Relaxed structures from a DFT study of these cases:
- Mg on Ga's site with added H near the interface of amorphous HfO2 on amorphous InGa3Zn2O8
- Mg on Ga's site near the interface of amorphous HfO2 on amorphous InGa3Zn2O8

They can include metastable forms and reference structures, such as a clean host or a free molecule. Learned potentials proposed many of the starting structures, and made any amorphous part.

A periodic cell (Ga29Hf40In10MgO160Zn20, charge -1), relaxed in r2SCAN:
260
Lattice="11 0 0 0 11 0 0 0 25.96" pbc="T T T"
O 6.267 8.387 0.011
Ga 0.862 4.836 0.182
O 0.639 1.334 0.388
Ga 1.804 9.357 0.553
O 4.51 5.736 0.736
O 4.274 10.985 0.662
O 0.49 8.083 0.834
O 10.271 5.828 0.939
O 3.436 8.451 0.91
Zn 4.773 1.882 0.991
In 9.746 2.436 1.103
O 7.695 9.962 1.308
Zn 7.289 0.853 1.707
O 1.828 5.51 1.663
O 7.173 5.854 1.704
Zn 7.069 7.968 1.785
In 9.787 9.802 1.817
O 1.051 10.37 1.94
Ga 1.411 1.294 2.139
O 6.224 2.615 2.139
Zn 5.71 4.567 2.087
Ga 4.496 9.771 2.094
O 3.163 2.029 2.183
Ga 0.504 6.771 2.26
O 9.013 7.772 2.33
O 0.592 3.038 2.386
O 9.342 0.852 2.467
Ga 8.883 5.606 2.535
In 3.466 6.761 2.469
O 8.89 3.72 2.552
Zn 2.631 3.843 2.701
O 5.227 8.076 2.858
O 5.769 0.056 2.973
O 1.708 7.85 3.146
O 4.239 4.899 3.375
O 3.343 10.164 3.482
Zn 7.553 2.862 3.637
O 10.584 5.798 3.551
Zn 4.058 1.008 3.717
Ga 1.499 9.656 3.731
Ga 0.164 4.074 3.895
O 10.308 9.637 3.962
O 1.174 0.76 4.061
O 8.163 6.043 4.29
In 10.085 0.795 4.507
In 9.056 7.945 4.485
Ga 6.749 10.66 4.463
O 1.9 4.287 4.555
Ga 5.452 7.882 4.717
O 7.101 8.893 4.673
O 8.018 0.991 4.924
O 3.47 6.9 4.873
O 10.24 2.97 5.036
O 6.593 3.573 5.091
Ga 3.472 5.05 5.171
O 3.678 1.985 5.267
Ga 7.222 5.19 5.581
O 1.612 9.311 5.585
O 5.894 6.438 5.724
O 5.859 0.267 5.951
In 1.9 1.238 6.019
Ga 2.763 8.03 6.128
Zn 5.068 2.897 6.186
O 4.579 8.702 6.326
O 9.74 7.9 6.428
O 10.817 0.327 6.542
Zn 0.008 9.314 6.688
Ga 7.457 1.122 6.77
Ga 10.446 3.412 6.813
O 4.08 4.528 6.839
Ga 4.742 10.394 7.096
O 1.06 2.652 7.305
O 7.937 5.201 7.302
O 10.537 5.156 7.289
O 3.022 0 7.378
Zn 5.661 7.24 7.425
O 6.328 2.341 7.575
O 9.1 2.315 7.57
Ga 9.106 6.656 7.644
O 2.049 7.458 7.715
O 8.323 10.759 7.752
Ga 9.933 0.625 8.214
O 7.407 7.693 8.19
Zn 0.879 5.953 8.313
O 0.374 9.838 8.649
O 5.786 10.454 8.579
In 7.718 3.595 8.726
Ga 4.213 4.655 8.781
O 4.555 6.652 8.887
Ga 7.432 9.448 8.856
Ga 2.193 10.311 8.888
Zn 1.788 2.633 9.003
O 3.779 2.85 9.129
Zn 5.462 1.524 9.183
O 10.229 6.977 9.156
Ga 2.862 7.386 9.457
O 6.004 4.612 9.584
O 2.373 5.461 9.581
O 3.476 9.174 9.561
O 1.95 0.743 9.961
O 9.917 1.025 10.048
Ga 10.684 8.682 9.988
O 7.167 1.99 10.087
O 8.922 9.399 10.123
In 6.334 6.634 10.197
O 8.848 4.09 10.499
O 6.387 8.862 10.457
O 1.346 7.854 10.596
Mg 9.592 5.883 10.71
Ga 4.84 9.889 10.704
O 4.816 0.705 10.796
O 1.212 3.08 10.773
Ga 8.3 0.883 11.016
Zn 0.492 0.429 11.141
In 3.287 1.996 11.212
O 8.11 6.929 11.154
Ga 1.869 4.791 11.381
Zn 7.255 3.454 11.567
O 3.566 4.032 11.667
O 0.074 5.236 11.717
Ga 7.923 8.762 11.676
O 5.071 6.687 11.874
O 0.067 9.595 11.857
In 10.266 3.137 11.952
O 7.676 10.643 12.226
O 4.497 9.347 12.409
O 8.328 2.047 12.527
Ga 4.745 5.063 12.527
Ga 1.131 8.033 12.49
O 10.975 1.297 12.813
O 2.151 6.347 12.839
O 2.814 0.918 12.934
O 6.237 4.105 12.982
Zn 5.697 8.045 13.198
O 1.362 3.686 13.399
O 10.591 7.36 13.378
O 7.589 8.258 13.418
Zn 10.34 10.407 13.45
Zn 3.441 10.205 13.647
O 9.738 4.145 13.808
Hf 0.285 5.47 13.84
Hf 7.41 0.792 14.071
Hf 1.557 1.903 14.111
O 2.083 8.623 14.081
O 4.303 5.234 14.378
Zn 8.931 7.431 14.516
O 5.722 2.004 14.706
Hf 3.174 6.917 14.699
O 8.908 10.663 14.741
Hf 5.732 3.996 15.036
O 4.915 7.936 14.977
O 0.502 10.765 15.046
O 8.463 2.125 15.346
O 6.104 10.597 15.278
O 1.673 5.661 15.369
O 3.043 2.417 15.516
O 3.281 10.569 15.543
O 7.324 5.048 15.584
O 10.077 5.938 15.597
O 0.414 2.148 15.793
Hf 9.13 4.081 15.784
Hf 9.928 0.833 16.108
Hf 4.6 0.966 16.112
Hf 1.553 9.45 16.15
O 7.953 7.854 16.164
Hf 6.171 8.844 16.41
O 2.692 7.669 16.608
O 10.982 8.095 16.709
O 5.412 3.936 17.032
O 10.954 4.104 17.047
Hf 0.672 6.189 17.057
Hf 1.831 2.972 17.152
O 10.116 10.37 17.507
O 5.949 1.198 17.615
O 5.475 7.173 17.554
O 8.442 4.265 17.715
Hf 9.131 8.479 17.74
Hf 6.848 5.615 17.79
O 9.511 1.818 17.893
O 3.494 1.863 17.907
O 4.941 9.702 17.921
O 7.492 9.689 17.896
O 2.14 10.088 17.902
O 2.177 4.813 18.015
Hf 3.682 8.074 18.424
O 1.04 1.779 18.584
O 8.234 6.835 18.689
Hf 5.277 2.832 18.796
Hf 10.05 3.636 18.889
O 10.751 5.758 18.902
O 1.655 7.513 18.998
Hf 6.401 10.922 19.206
Hf 10.065 0.407 19.257
Hf 2.67 0.488 19.32
O 6.075 4.763 19.417
O 10.13 8.429 19.549
O 3.835 6.445 19.668
O 6.916 2.089 19.795
Hf 1.777 5.616 19.91
O 4.629 0.919 19.997
O 3.257 9.412 20.096
O 8.351 10.796 20.12
O 0.769 10.781 20.192
O 0.721 3.898 20.329
O 8.857 4.517 20.269
O 4.185 3.431 20.429
Hf 9.459 6.493 20.441
O 9.848 2.074 20.465
Hf 0.965 8.762 20.511
O 6.131 9.729 20.924
O 2.363 1.593 21.14
Hf 4.74 5.314 21.166
Hf 7.615 3.244 21.278
O 0.401 6.783 21.273
O 8.05 7.676 21.322
Hf 0.556 2.28 21.518
O 2.656 5.58 21.74
Hf 8.089 9.621 21.805
Hf 4.366 9.035 21.863
O 10.252 9.461 21.934
Hf 4.213 1.997 21.992
O 6.638 4.892 21.977
O 5.286 7.168 22.014
O 2.278 8.429 22.151
O 6.227 2.128 22.503
O 9.132 5.712 22.488
O 4.232 10.952 22.524
O 8.704 2.789 22.931
O 4.24 3.96 22.899
Hf 7.227 6.668 22.947
O 0.48 3.46 23.122
Hf 1.627 6.751 23.069
O 0.419 0.923 23.23
O 7.159 8.709 23.477
O 8.653 10.753 23.488
Hf 10.649 10.142 23.736
Hf 9.665 4.352 23.851
O 3.169 1.704 24.019
O 0.326 8.196 23.967
O 4.262 8.911 24.018
Hf 7.105 2.198 24.403
O 3.093 6.346 24.405
O 0.302 5.779 24.504
O 5.783 5.954 24.464
Hf 3.922 10.851 24.558
O 6.069 0.307 24.697
Hf 1.271 2.16 24.663
O 8.441 6.637 24.746
Hf 4.139 4.47 24.78
O 8.018 3.951 25.021
O 1.916 10.294 24.953
Hf 7.485 9.939 25.141
O 5.423 2.997 25.402
Hf 10.182 7.347 25.39
Hf 4.619 7.444 25.361
O 10.667 3.484 25.52
O 2.325 3.811 25.467
O 9.591 9.413 25.497
Zn 7.202 5.492 25.805
O 8.214 1.303 25.887

A periodic cell (Ga29Hf40In10MgO160Zn20, net moment 1 μB), relaxed in r2SCAN:
260
Lattice="11 0 0 0 11 0 0 0 25.96" pbc="T T T"
O 6.289 8.399 0.006
Ga 0.869 4.858 0.184
O 0.646 1.349 0.377
Ga 1.815 9.373 0.549
O 4.521 5.754 0.725
O 4.286 10.995 0.655
O 0.521 8.08 0.822
O 10.278 5.846 0.94
O 3.448 8.466 0.905
Zn 4.777 1.895 0.986
In 9.753 2.443 1.1
O 7.702 9.973 1.317
Zn 7.294 0.862 1.722
O 1.838 5.518 1.668
O 7.185 5.87 1.707
Zn 7.082 7.98 1.789
In 9.791 9.817 1.831
O 1.045 10.379 1.936
Ga 1.414 1.3 2.135
O 6.23 2.623 2.134
Zn 5.722 4.579 2.08
Ga 4.505 9.78 2.091
O 3.167 2.034 2.175
Ga 0.514 6.782 2.263
O 9.032 7.786 2.337
O 0.597 3.04 2.389
O 9.344 0.867 2.477
O 8.901 3.729 2.546
Ga 8.899 5.616 2.534
In 3.475 6.769 2.462
Zn 2.638 3.848 2.696
O 5.235 8.082 2.854
O 5.779 0.059 2.985
O 1.718 7.861 3.151
O 4.253 4.899 3.366
O 3.345 10.173 3.473
Zn 7.562 2.88 3.625
O 10.599 5.802 3.553
Zn 4.066 1.014 3.703
Ga 1.505 9.666 3.733
Ga 0.178 4.077 3.898
O 10.32 9.643 3.979
O 1.18 0.762 4.065
O 8.183 6.043 4.294
In 10.093 0.801 4.519
In 9.072 7.945 4.497
Ga 6.754 10.65 4.475
O 1.916 4.281 4.559
Ga 5.463 7.87 4.709
O 7.11 8.882 4.679
O 3.489 6.892 4.865
O 8.033 0.964 4.954
O 10.253 2.975 5.044
O 6.622 3.563 5.099
Ga 3.494 5.039 5.165
O 3.699 1.978 5.262
Ga 7.245 5.185 5.582
O 1.63 9.32 5.593
O 5.906 6.423 5.716
O 5.874 0.24 5.98
In 1.922 1.237 6.014
Ga 2.773 8.023 6.11
Zn 5.101 2.872 6.173
O 4.589 8.69 6.333
O 9.756 7.892 6.448
O 10.831 0.324 6.563
Zn 0.017 9.318 6.685
Ga 7.467 1.085 6.791
Ga 10.473 3.404 6.821
O 4.102 4.498 6.833
Ga 4.751 10.371 7.121
O 1.09 2.651 7.307
O 10.547 5.146 7.315
O 7.947 5.197 7.312
O 3.04 0.015 7.395
Zn 5.705 7.247 7.407
O 6.347 2.323 7.584
O 9.133 2.307 7.593
Ga 9.132 6.638 7.66
O 2.066 7.433 7.698
O 8.338 10.743 7.8
Ga 9.948 0.619 8.236
O 7.429 7.677 8.222
Zn 0.898 5.944 8.322
O 5.797 10.432 8.613
In 7.748 3.577 8.717
O 0.386 9.834 8.677
Ga 4.245 4.621 8.753
O 4.593 6.635 8.859
Ga 7.454 9.424 8.9
Ga 2.201 10.317 8.888
Zn 1.814 2.614 9.006
Zn 5.485 1.499 9.195
O 3.793 2.82 9.16
O 10.24 6.955 9.196
Ga 2.915 7.383 9.407
O 3.506 9.18 9.523
O 6.019 4.568 9.587
O 2.43 5.442 9.562
O 1.963 0.746 9.989
Ga 10.7 8.654 9.999
O 9.928 0.99 10.085
O 7.213 1.933 10.068
In 6.322 6.603 10.187
O 8.937 9.353 10.183
O 8.866 4.082 10.52
O 1.418 7.855 10.547
O 6.401 8.837 10.5
O 1.142 3.127 10.736
Ga 4.855 9.867 10.693
O 4.878 0.684 10.848
Mg 9.585 5.9 10.779
Ga 8.295 0.795 11.035
Zn 0.508 0.346 11.152
In 3.324 1.94 11.242
O 8.059 6.871 11.194
Ga 1.953 4.776 11.326
Zn 7.228 3.398 11.514
O 3.577 3.961 11.7
O 0.155 5.231 11.655
Ga 7.93 8.676 11.744
In 10.218 3.054 11.903
O 5.043 6.653 11.858
O 0.099 9.532 11.914
O 7.72 10.548 12.281
Ga 1.23 7.965 12.413
O 4.433 9.296 12.384
O 8.255 1.984 12.531
Ga 4.733 5.04 12.542
O 10.907 1.24 12.78
O 2.238 6.278 12.836
O 10.597 7.042 12.835
O 2.725 0.857 12.912
O 6.238 4.074 12.926
Zn 5.654 8.018 13.182
O 1.35 3.605 13.373
Zn 10.278 10.393 13.448
O 7.568 8.116 13.502
Zn 3.409 10.166 13.636
O 9.751 4.109 13.732
Hf 0.356 5.356 13.819
Hf 7.355 0.772 14.08
Hf 1.458 1.81 14.122
O 1.982 8.535 14.092
O 4.372 5.205 14.414
O 5.638 1.991 14.707
Zn 8.407 6.838 14.654
Hf 3.181 6.873 14.724
O 8.878 10.659 14.762
Hf 5.867 3.989 14.986
O 4.891 7.926 14.979
O 0.512 10.877 15.073
O 8.346 2.124 15.349
O 6.057 10.584 15.264
O 7.492 5.083 15.354
O 1.696 5.594 15.383
O 2.887 2.282 15.542
O 10.119 5.927 15.469
O 3.263 10.498 15.519
O 0.142 2.339 15.667
Hf 9.278 3.966 15.77
Hf 9.862 0.847 16.112
Hf 4.559 0.935 16.125
Hf 1.516 9.469 16.157
O 7.798 7.656 16.348
Hf 6.115 8.859 16.448
O 2.621 7.658 16.607
O 10.926 8.107 16.691
O 5.55 4.026 16.977
Hf 1.795 3.022 17.142
O 10.983 4.178 17.084
Hf 0.699 6.242 17.061
O 10.121 10.398 17.507
O 5.936 1.248 17.589
O 8.464 4.373 17.612
O 5.386 7.231 17.588
Hf 6.876 5.735 17.769
Hf 9.111 8.497 17.762
O 7.486 9.742 17.845
O 9.468 1.878 17.878
O 3.502 1.964 17.92
O 4.904 9.782 17.888
O 2.144 10.104 17.887
O 2.201 4.848 18.026
Hf 3.631 8.128 18.436
O 1.015 1.765 18.481
Hf 5.303 2.92 18.751
O 8.215 6.894 18.78
Hf 10.018 3.697 18.895
O 10.735 5.816 18.892
O 1.621 7.556 18.985
Hf 10.066 0.454 19.245
Hf 6.401 10.99 19.203
Hf 2.681 0.533 19.31
O 6.051 4.879 19.369
O 10.116 8.485 19.545
O 3.794 6.523 19.702
O 6.917 2.154 19.769
Hf 1.764 5.659 19.917
O 4.637 0.946 19.983
O 3.242 9.47 20.091
O 8.35 10.841 20.105
O 8.813 4.559 20.232
O 0.772 10.836 20.177
O 0.704 3.922 20.285
O 4.241 3.467 20.417
O 9.848 2.12 20.453
Hf 9.457 6.525 20.463
Hf 0.949 8.813 20.526
O 6.138 9.767 20.91
O 2.365 1.664 21.094
Hf 4.741 5.357 21.154
Hf 7.615 3.271 21.297
O 0.403 6.822 21.27
O 8.074 7.721 21.349
Hf 0.55 2.321 21.525
O 2.64 5.582 21.741
Hf 8.091 9.664 21.809
Hf 4.369 9.067 21.859
O 10.273 9.508 21.926
Hf 4.221 2.034 21.98
O 6.637 4.923 21.959
O 5.299 7.203 22.014
O 2.286 8.451 22.139
O 6.236 2.148 22.493
O 9.13 5.711 22.461
O 4.225 10.985 22.509
O 8.708 2.821 22.941
O 4.25 3.989 22.889
Hf 7.23 6.696 22.947
O 0.474 3.499 23.117
Hf 1.635 6.773 23.072
O 0.433 0.953 23.216
O 7.18 8.736 23.486
O 8.669 10.783 23.489
Hf 10.665 10.171 23.743
Hf 9.654 4.396 23.876
O 3.168 1.732 24.005
O 0.324 8.218 23.955
O 4.276 8.941 24.008
Hf 7.108 2.21 24.409
O 3.108 6.374 24.395
O 0.312 5.804 24.505
O 5.796 5.977 24.458
Hf 3.925 10.88 24.551
O 6.071 0.325 24.684
Hf 1.273 2.193 24.659
O 8.475 6.603 24.724
Hf 4.147 4.493 24.775
O 1.919 10.309 24.945
O 8.019 3.953 25.047
Hf 7.495 9.969 25.151
O 5.423 3.011 25.395
Hf 10.193 7.372 25.392
Hf 4.633 7.471 25.356
O 10.673 3.505 25.522
O 2.331 3.839 25.458
O 9.601 9.429 25.5
Zn 7.203 5.509 25.808
O 8.214 1.299 25.885

A periodic cell (Ga29Hf40In10MgO160Zn20, charge -1), relaxed in HSE06:
260
Lattice="11 0 0 0 11 0 0 0 25.96" pbc="T T T"
O 6.258 8.4 0.016
Ga 0.86 4.849 0.163
O 0.646 1.35 0.403
Ga 1.798 9.367 0.565
O 4.503 5.754 0.734
O 4.289 10.992 0.665
O 0.473 8.105 0.844
O 10.272 5.847 0.927
O 3.431 8.464 0.909
Zn 4.77 1.892 1.002
In 9.761 2.445 1.115
O 7.715 9.97 1.288
O 1.822 5.516 1.646
Zn 7.301 0.857 1.694
O 7.178 5.854 1.704
Zn 7.068 7.972 1.784
In 9.782 9.805 1.828
O 1.043 10.377 1.951
O 6.224 2.622 2.146
Zn 5.707 4.579 2.092
Ga 4.496 9.78 2.096
Ga 1.409 1.295 2.154
O 3.157 2.034 2.193
Ga 0.505 6.771 2.25
O 9.003 7.781 2.348
O 0.591 3.032 2.405
O 9.35 0.858 2.473
Ga 8.883 5.617 2.546
In 3.462 6.769 2.457
O 8.898 3.731 2.55
Zn 2.616 3.853 2.699
O 5.213 8.083 2.861
O 5.774 0.055 2.975
O 1.716 7.849 3.129
O 4.223 4.919 3.367
O 10.59 5.794 3.534
O 3.336 10.173 3.473
Zn 7.556 2.876 3.635
Zn 4.05 1.012 3.721
Ga 1.502 9.652 3.729
Ga 0.16 4.075 3.901
O 10.292 9.641 3.961
O 1.169 0.757 4.08
O 8.182 6.048 4.305
In 10.085 0.791 4.512
In 9.039 7.96 4.493
Ga 6.746 10.664 4.464
O 1.896 4.299 4.554
Ga 5.443 7.883 4.717
O 7.09 8.897 4.664
O 8.022 0.979 4.936
O 3.473 6.909 4.879
O 10.249 2.967 5.043
O 6.597 3.591 5.089
Ga 3.461 5.065 5.165
O 3.679 1.967 5.288
Ga 7.229 5.201 5.59
O 1.6 9.291 5.574
O 5.904 6.449 5.723
O 5.86 0.262 5.954
In 1.899 1.238 6.025
Ga 2.766 8.036 6.13
Zn 5.072 2.91 6.184
O 4.576 8.707 6.323
O 9.733 7.9 6.425
O 10.803 0.324 6.551
Zn 0.008 9.314 6.695
Ga 7.445 1.117 6.771
Ga 10.451 3.411 6.817
O 4.077 4.538 6.828
Ga 4.74 10.394 7.096
O 1.053 2.631 7.312
O 7.949 5.202 7.307
O 10.546 5.151 7.289
Zn 5.667 7.245 7.426
O 3.014 10.984 7.371
O 6.337 2.344 7.576
O 9.1 2.331 7.58
Ga 9.109 6.659 7.646
O 2.064 7.452 7.714
O 8.311 10.77 7.762
Ga 9.912 0.645 8.205
O 7.41 7.7 8.184
Zn 0.878 5.965 8.311
O 5.784 10.45 8.575
In 7.719 3.601 8.736
O 0.396 9.817 8.655
Ga 4.22 4.665 8.77
O 4.557 6.659 8.893
Ga 7.434 9.444 8.856
Ga 2.198 10.313 8.892
Zn 1.805 2.631 9.003
O 3.785 2.868 9.135
Zn 5.47 1.534 9.192
O 10.229 6.97 9.158
Ga 2.862 7.387 9.455
O 6.01 4.632 9.559
O 2.38 5.463 9.58
O 3.47 9.175 9.575
O 1.955 0.746 9.96
O 9.905 1.008 10.038
Ga 10.694 8.674 9.985
O 7.166 2.01 10.102
O 8.93 9.381 10.117
In 6.324 6.634 10.208
O 8.859 4.084 10.51
O 6.389 8.864 10.453
O 1.348 7.838 10.601
Mg 9.592 5.878 10.714
Ga 4.843 9.89 10.703
O 4.8 0.704 10.785
O 1.21 3.081 10.772
Ga 8.302 0.904 11.022
Zn 0.482 0.427 11.125
O 8.105 6.923 11.133
In 3.285 1.995 11.213
Ga 1.869 4.788 11.367
Zn 7.283 3.466 11.597
O 3.555 4.023 11.683
O 0.08 5.234 11.722
Ga 7.929 8.763 11.658
O 5.082 6.667 11.886
O 0.08 9.587 11.853
In 10.285 3.146 11.974
O 7.685 10.654 12.218
O 4.512 9.352 12.407
O 8.347 2.049 12.536
Ga 4.735 5.051 12.541
Ga 1.133 8.021 12.491
O 10.993 1.299 12.806
O 2.155 6.343 12.849
O 2.825 0.928 12.934
O 6.224 4.093 12.995
Zn 5.707 8.046 13.195
O 1.353 3.679 13.411
O 10.599 7.352 13.38
O 7.602 8.258 13.391
Zn 10.37 10.418 13.449
Zn 3.439 10.203 13.637
O 9.742 4.152 13.813
Hf 0.299 5.467 13.844
Hf 7.425 0.785 14.076
Hf 1.567 1.897 14.117
O 2.089 8.617 14.08
O 4.31 5.229 14.391
Zn 8.936 7.441 14.504
O 5.738 2 14.725
Hf 3.183 6.916 14.702
O 8.928 10.669 14.734
Hf 5.737 3.991 15.049
O 4.928 7.926 14.977
O 0.519 10.767 15.056
O 8.483 2.118 15.35
O 6.119 10.594 15.284
O 1.683 5.669 15.373
O 3.05 2.406 15.522
O 3.291 10.566 15.539
O 7.331 5.032 15.6
O 10.094 5.923 15.603
O 0.426 2.146 15.796
Hf 9.143 4.075 15.791
Hf 9.942 0.828 16.11
Hf 4.612 0.953 16.117
O 7.973 7.866 16.157
Hf 1.571 9.442 16.153
Hf 6.18 8.832 16.416
O 2.712 7.672 16.607
O 10.997 8.086 16.719
O 5.425 3.936 17.05
O 10.962 4.092 17.055
Hf 0.673 6.173 17.059
Hf 1.84 2.96 17.156
O 10.112 10.363 17.508
O 5.952 1.188 17.623
O 5.497 7.162 17.559
O 8.458 4.26 17.722
Hf 9.139 8.471 17.742
Hf 6.855 5.59 17.806
O 9.531 1.812 17.895
O 3.504 1.857 17.907
O 4.952 9.687 17.92
O 7.495 9.67 17.902
O 2.159 10.075 17.903
O 2.175 4.807 18.013
Hf 3.693 8.062 18.428
O 1.059 1.76 18.579
O 8.247 6.824 18.689
Hf 5.282 2.815 18.806
Hf 10.063 3.628 18.899
O 10.764 5.746 18.914
O 1.671 7.503 19.005
Hf 6.407 10.909 19.206
Hf 10.079 0.4 19.255
Hf 2.678 0.478 19.319
O 6.102 4.73 19.439
O 10.139 8.415 19.552
O 3.841 6.42 19.659
O 6.917 2.076 19.808
Hf 1.782 5.608 19.91
O 4.633 0.913 19.995
O 3.276 9.399 20.095
O 8.362 10.787 20.112
O 0.783 10.766 20.184
O 0.737 3.884 20.33
O 8.877 4.506 20.285
O 4.199 3.425 20.44
Hf 9.463 6.49 20.443
O 9.882 2.058 20.457
Hf 0.97 8.752 20.508
O 6.141 9.732 20.924
O 2.374 1.58 21.14
Hf 4.734 5.313 21.176
Hf 7.585 3.267 21.275
O 0.408 6.779 21.275
O 8.061 7.676 21.329
Hf 0.573 2.27 21.521
O 2.659 5.588 21.741
Hf 8.097 9.62 21.799
Hf 4.377 9.042 21.867
O 10.261 9.462 21.933
Hf 4.216 1.995 21.999
O 6.627 4.91 21.989
O 5.282 7.174 22.008
O 2.284 8.431 22.144
O 6.223 2.148 22.515
O 9.123 5.718 22.503
O 4.248 10.957 22.535
O 8.693 2.796 22.913
O 4.232 3.961 22.902
Hf 7.223 6.681 22.951
O 0.485 3.447 23.124
Hf 1.632 6.762 23.066
O 0.426 0.924 23.241
O 7.139 8.725 23.459
O 8.662 10.74 23.485
Hf 10.654 10.142 23.733
Hf 9.677 4.336 23.831
O 3.17 1.701 24.025
O 0.345 8.206 23.974
O 4.257 8.919 24.02
Hf 7.101 2.223 24.411
O 3.094 6.353 24.407
O 0.297 5.785 24.492
O 5.778 5.97 24.469
Hf 3.932 10.855 24.567
O 6.09 0.319 24.71
Hf 1.276 2.162 24.674
Hf 4.138 4.485 24.777
O 8.426 6.707 24.751
O 8.019 3.985 24.987
O 1.93 10.31 24.974
Hf 7.491 9.93 25.127
O 5.42 3.016 25.41
Hf 10.187 7.356 25.385
Hf 4.614 7.455 25.365
O 10.667 3.491 25.523
O 2.323 3.82 25.458
O 9.6 9.421 25.489
Zn 7.223 5.521 25.798
O 8.225 1.36 25.897
